Relaxed structures: P-4m2 AlGaAs2(001) [zincblende (100)] on F-43m ZnTe(110)

10 cells of AlGaAs2(001) on 6 of ZnTe(110), with [1-30] along [001]; the film is strained by +2.2% and −3.7% in the plane and +0.8% along its normal. The learned potential PET-MAD placed the film on the substrate, for up to three pairs of terminations. DFT then relaxed up to 6 Å on each side of the interface, with the rest of the substrate held and the rest of the film rigid, and the same atoms of each slab alone.

The interface (40 Al, 80 As, 40 Ga, 54 Te and 54 Zn atoms), relaxed in r2SCAN+rVV10:
268
Lattice="0 12.1707 0 -12.909 0 0 0 0 53.76" pbc="T T F"
Te -10.761 4.4 6.691
Te -6.458 4.4 6.691
Te -2.155 4.4 6.691
Te -10.761 10.485 6.691
Te -6.458 10.485 6.691
Te -2.155 10.485 6.691
Zn -8.611 5.62 7.419
Zn -4.308 5.62 7.419
Zn -0.005 5.62 7.419
Zn -8.611 11.705 7.419
Zn -4.308 11.705 7.419
Zn -0.005 11.705 7.419
Zn -10.759 3.059 8.952
Zn -6.456 3.059 8.952
Zn -2.153 3.059 8.952
Zn -10.759 9.144 8.952
Zn -6.456 9.144 8.952
Zn -2.153 9.144 8.952
Te -8.609 1.528 9.056
Te -4.306 1.528 9.056
Te -0.003 1.528 9.056
Te -8.609 7.613 9.056
Te -4.306 7.613 9.056
Te -0.003 7.613 9.056
Te -10.757 4.547 11.16
Te -6.454 4.547 11.16
Te -2.151 4.547 11.16
Zn -8.605 6.075 11.203
Zn -4.302 6.075 11.203
Zn 0.001 6.075 11.203
Te -10.757 10.633 11.16
Te -6.454 10.633 11.16
Te -2.151 10.633 11.16
Zn -8.605 12.16 11.203
Zn -4.302 12.16 11.203
Zn 0.001 12.16 11.203
Te -8.606 1.521 13.326
Te -4.303 1.521 13.326
Te 0 1.521 13.326
Zn -10.758 3.043 13.326
Zn -6.455 3.043 13.326
Zn -2.151 3.043 13.326
Te -8.606 7.607 13.326
Te -4.303 7.607 13.326
Te 0 7.607 13.326
Zn -10.758 9.128 13.326
Zn -6.455 9.128 13.326
Zn -2.151 9.128 13.326
Zn -8.606 0 15.478
Zn -4.303 0 15.478
Zn 0 0 15.478
Te -10.758 4.564 15.478
Te -6.455 4.564 15.478
Te -2.151 4.564 15.478
Zn -8.606 6.085 15.478
Zn -4.303 6.085 15.478
Zn 0 6.085 15.478
Te -10.758 10.649 15.478
Te -6.455 10.649 15.478
Te -2.151 10.649 15.478
Te -8.606 1.521 17.629
Te -4.303 1.521 17.629
Te 0 1.521 17.629
Zn -10.758 3.043 17.629
Zn -6.455 3.043 17.629
Zn -2.151 3.043 17.629
Te -8.606 7.607 17.629
Te -4.303 7.607 17.629
Te 0 7.607 17.629
Zn -10.758 9.128 17.629
Zn -6.455 9.128 17.629
Zn -2.151 9.128 17.629
Te -2.137 4.617 19.711
Te -10.812 10.673 19.715
Zn -8.653 12.149 19.745
Zn -4.318 0.055 19.847
Te -6.391 4.542 19.777
Te -10.697 4.591 19.762
Zn -12.855 6.114 19.788
Zn -8.521 6.078 19.8
Te -2.207 10.637 19.809
Te -6.453 10.677 19.781
Zn -0.058 12.168 19.757
Zn -4.294 6.147 19.862
Zn -2.286 3.038 21.749
Zn -10.863 8.99 21.706
Zn -2.071 8.953 21.845
Te -8.702 1.552 21.871
Te -0.009 1.659 21.851
Zn -6.502 3.022 21.92
Te -8.559 7.723 21.866
Zn -6.327 9.128 21.9
Zn -10.812 3.21 21.998
Te -0.009 7.447 21.979
Te -4.308 1.469 22.113
Te -4.311 7.487 22.176
Zn -12.545 11.854 23.401
Zn -8.324 11.761 23.466
Te -11.142 5.013 23.947
Te -10.511 10.377 23.91
Te -7.132 4.43 24.016
Te -2.454 4.457 23.969
Te -1.697 10.44 24.026
Zn -8.841 6.456 24.13
Te -6.057 10.694 24.117
Zn -4.848 5.541 24.194
Zn -3.772 12.09 24.378
Zn -0.45 5.715 25.379
Ga -12.595 9.872 25.91
Ga -2.253 2.755 26.023
Ga -9.81 4.513 26.183
Ga -7.169 11.927 26.454
As -2.933 0.593 26.695
As -9.008 6.725 26.71
As -6.546 1.97 26.806
Ga -4.536 7.36 26.847
As -0.139 7.705 26.78
As -5.154 5.162 26.902
As -3.904 9.512 26.939
As -11.796 11.846 26.914
As -10.438 2.437 26.981
As -8.116 9.916 27.07
As -1.095 4.329 27.301
Al -11.031 7.227 28.207
Al -4.745 1.222 28.3
Al -7.187 5.997 28.268
Al -2.027 8.492 28.316
Al -0.843 12.161 28.273
Al -8.458 2.289 28.381
Al -6.01 9.716 28.423
Al -9.943 10.926 28.387
Al -12.101 3.421 28.508
Al -3.204 4.832 28.488
As -3.974 2.967 29.827
As -7.82 4.185 29.78
As -11.611 5.422 29.787
As -6.563 7.803 29.809
As -10.503 9.027 29.787
As -1.417 10.324 29.78
As -5.268 11.547 29.83
As -9.14 0.508 29.875
As -0.149 1.7 29.881
As -2.63 6.703 29.87
Ga -11.073 1.133 31.226
Ga -2.047 2.371 31.234
Ga -5.91 3.593 31.208
Ga -9.73 4.805 31.213
Ga -0.667 6.005 31.2
Ga -4.623 7.241 31.223
Ga -8.531 8.457 31.187
Ga -12.394 9.676 31.199
Ga -3.342 10.888 31.204
Ga -7.207 12.101 31.229
As -2.681 0.542 32.679
As -6.554 1.759 32.679
As -10.427 2.976 32.679
As -1.391 4.193 32.679
As -5.263 5.41 32.679
As -9.136 6.627 32.679
As -0.1 7.845 32.679
As -3.972 9.062 32.679
As -7.845 10.279 32.679
As -11.718 11.496 32.679
Al -4.617 1.15 34.069
Al -8.49 2.367 34.069
Al -12.363 3.584 34.069
Al -3.326 4.801 34.069
Al -7.199 6.018 34.069
Al -11.072 7.235 34.069
Al -2.035 8.452 34.069
Al -5.908 9.669 34.069
Al -9.781 10.886 34.069
Al -0.745 12.103 34.069
As -9.133 0.54 35.534
As -0.097 1.758 35.534
As -3.97 2.975 35.534
As -7.843 4.192 35.534
As -11.715 5.409 35.534
As -2.679 6.626 35.534
As -6.552 7.843 35.534
As -10.424 9.06 35.534
As -1.388 10.277 35.534
As -5.261 11.494 35.534
Ga -11.069 1.149 36.931
Ga -2.033 2.366 36.931
Ga -5.906 3.584 36.931
Ga -9.779 4.801 36.931
Ga -0.742 6.018 36.931
Ga -4.615 7.235 36.931
Ga -8.488 8.452 36.931
Ga -12.36 9.669 36.931
Ga -3.324 10.886 36.931
Ga -7.197 12.103 36.931
As -2.681 0.542 38.394
As -6.554 1.759 38.394
As -10.427 2.976 38.394
As -1.391 4.193 38.394
As -5.263 5.41 38.394
As -9.136 6.627 38.394
As -0.1 7.845 38.394
As -3.972 9.062 38.394
As -7.845 10.279 38.394
As -11.718 11.496 38.394
Al -4.617 1.15 39.785
Al -8.49 2.367 39.785
Al -12.363 3.584 39.785
Al -3.326 4.801 39.785
Al -7.199 6.018 39.785
Al -11.072 7.235 39.785
Al -2.035 8.452 39.785
Al -5.908 9.669 39.785
Al -9.781 10.886 39.785
Al -0.745 12.103 39.785
As -9.133 0.54 41.25
As -0.097 1.758 41.25
As -3.97 2.975 41.25
As -7.843 4.192 41.25
As -11.715 5.409 41.25
As -2.679 6.626 41.25
As -6.552 7.843 41.25
As -10.424 9.06 41.25
As -1.388 10.277 41.25
As -5.261 11.494 41.25
Ga -11.069 1.149 42.646
Ga -2.033 2.366 42.646
Ga -5.906 3.584 42.646
Ga -9.779 4.801 42.646
Ga -0.742 6.018 42.646
Ga -4.615 7.235 42.646
Ga -8.488 8.452 42.646
Ga -12.36 9.669 42.646
Ga -3.324 10.886 42.646
Ga -7.197 12.103 42.646
As -2.679 0.539 44.104
As -6.556 1.761 44.106
As -10.425 2.973 44.104
As -1.392 4.195 44.106
As -5.261 5.408 44.104
As -9.138 6.629 44.106
As -0.098 7.842 44.104
As -3.974 9.063 44.106
As -7.843 10.276 44.104
As -11.719 11.498 44.106
Al -4.616 1.15 45.51
Al -8.491 2.371 45.52
Al -12.362 3.585 45.51
Al -3.327 4.805 45.52
Al -7.198 6.019 45.51
Al -11.073 7.239 45.52
Al -2.034 8.453 45.51
Al -5.909 9.673 45.52
Al -9.78 10.887 45.51
Al -0.746 12.107 45.52
As -8.895 0.457 47.053
Ga -11.075 1.156 47.079
As -0.347 1.852 47.053
As -3.731 2.891 47.053
Ga -5.911 3.59 47.079
As -8.092 4.286 47.053
As -11.476 5.325 47.053
Ga -0.748 6.024 47.079
As -2.929 6.72 47.053
As -6.313 7.759 47.053
Ga -8.493 8.459 47.079
As -10.674 9.154 47.053
As -1.149 10.193 47.053
Ga -3.329 10.893 47.079
As -5.511 11.588 47.053

The strained slab of P-4m2 AlGaAs2(001) [zincblende (100)] alone (40 Al, 80 As and 40 Ga atoms), relaxed in r2SCAN+rVV10:
160
Lattice="0 12.1707 0 -12.909 0 0 0 0 33.6" pbc="T T F"
Ga -2.041 2.373 6.592
Ga -9.787 4.808 6.592
Ga -4.623 7.241 6.592
Ga -12.368 9.676 6.591
Ga -7.205 12.11 6.592
As -2.782 0.232 6.732
As -6.465 2.08 6.731
As -10.527 2.667 6.732
As -1.301 4.514 6.731
As -5.364 5.101 6.732
As -9.046 6.949 6.731
As -0.2 7.535 6.731
As -3.883 9.382 6.731
As -7.946 9.97 6.732
As -11.628 11.817 6.73
Al -4.623 1.156 8.21
Al -8.496 2.373 8.224
Al -12.369 3.59 8.21
Al -3.332 4.807 8.224
Al -7.206 6.024 8.21
Al -11.078 7.241 8.224
Al -2.041 8.458 8.21
Al -5.914 9.675 8.224
Al -9.787 10.893 8.21
Al -0.75 12.109 8.224
As -9.134 0.541 9.694
As -0.113 1.771 9.694
As -3.97 2.975 9.694
As -7.858 4.205 9.694
As -11.716 5.409 9.694
As -2.695 6.639 9.694
As -6.552 7.843 9.694
As -10.44 9.073 9.694
As -1.389 10.277 9.694
As -5.276 11.507 9.694
Ga -11.078 1.156 11.074
Ga -2.042 2.373 11.085
Ga -5.914 3.59 11.075
Ga -9.787 4.807 11.085
Ga -0.751 6.024 11.074
Ga -4.624 7.241 11.085
Ga -8.496 8.459 11.074
Ga -12.369 9.675 11.085
Ga -3.332 10.893 11.075
Ga -7.205 12.11 11.085
As -2.689 0.548 12.544
As -6.562 1.765 12.544
As -10.434 2.982 12.544
As -1.398 4.199 12.544
As -5.271 5.416 12.544
As -9.143 6.633 12.544
As -0.107 7.85 12.544
As -3.98 9.067 12.544
As -7.852 10.284 12.544
As -11.725 11.502 12.544
Al -4.625 1.155 13.935
Al -8.497 2.373 13.935
Al -12.37 3.589 13.935
Al -3.334 4.807 13.935
Al -7.206 6.024 13.935
Al -11.079 7.241 13.935
Al -2.043 8.458 13.935
Al -5.915 9.675 13.935
Al -9.788 10.892 13.935
Al -0.752 12.109 13.935
As -9.141 0.546 15.399
As -0.105 1.763 15.399
As -3.977 2.98 15.399
As -7.85 4.197 15.399
As -11.723 5.415 15.399
As -2.686 6.632 15.399
As -6.559 7.849 15.399
As -10.432 9.066 15.399
As -1.395 10.283 15.399
As -5.268 11.5 15.399
Ga -11.077 1.155 16.796
Ga -2.041 2.372 16.796
Ga -5.913 3.589 16.796
Ga -9.786 4.806 16.796
Ga -0.75 6.024 16.796
Ga -4.622 7.241 16.796
Ga -8.495 8.458 16.796
Ga -12.368 9.675 16.796
Ga -3.332 10.892 16.796
Ga -7.204 12.109 16.796
As -2.689 0.548 18.26
As -6.562 1.765 18.26
As -10.434 2.982 18.26
As -1.398 4.199 18.26
As -5.271 5.416 18.26
As -9.143 6.633 18.26
As -0.107 7.85 18.26
As -3.98 9.067 18.26
As -7.852 10.284 18.26
As -11.725 11.502 18.26
Al -4.625 1.155 19.651
Al -8.497 2.373 19.651
Al -12.37 3.589 19.651
Al -3.334 4.807 19.651
Al -7.206 6.024 19.651
Al -11.079 7.241 19.651
Al -2.043 8.458 19.651
Al -5.915 9.675 19.651
Al -9.788 10.892 19.651
Al -0.752 12.109 19.651
As -9.141 0.546 21.115
As -0.105 1.763 21.115
As -3.977 2.98 21.115
As -7.85 4.197 21.115
As -11.723 5.415 21.115
As -2.686 6.632 21.115
As -6.559 7.849 21.115
As -10.432 9.066 21.115
As -1.395 10.283 21.115
As -5.268 11.5 21.115
Ga -11.077 1.155 22.512
Ga -2.041 2.372 22.512
Ga -5.913 3.589 22.512
Ga -9.786 4.806 22.512
Ga -0.75 6.024 22.512
Ga -4.622 7.241 22.512
Ga -8.495 8.458 22.512
Ga -12.368 9.675 22.512
Ga -3.332 10.892 22.512
Ga -7.204 12.109 22.512
As -2.687 0.545 23.97
As -6.563 1.767 23.972
As -10.432 2.979 23.97
As -1.4 4.201 23.972
As -5.269 5.413 23.97
As -9.145 6.635 23.972
As -0.105 7.848 23.97
As -3.981 9.069 23.972
As -7.85 10.282 23.97
As -11.727 11.503 23.972
Al -4.624 1.156 25.376
Al -8.498 2.376 25.386
Al -12.369 3.59 25.376
Al -3.335 4.81 25.386
Al -7.205 6.024 25.376
Al -11.08 7.245 25.386
Al -2.042 8.459 25.376
Al -5.917 9.679 25.386
Al -9.787 10.893 25.376
Al -0.753 12.113 25.386
As -8.902 0.462 26.919
Ga -11.082 1.162 26.944
As -0.354 1.858 26.919
As -3.738 2.896 26.919
Ga -5.918 3.596 26.944
As -8.1 4.292 26.919
As -11.484 5.331 26.919
Ga -0.755 6.03 26.944
As -2.936 6.726 26.919
As -6.32 7.765 26.919
Ga -8.5 8.464 26.944
As -10.682 9.16 26.919
As -1.157 10.199 26.919
Ga -3.337 10.899 26.944
As -5.518 11.594 26.919
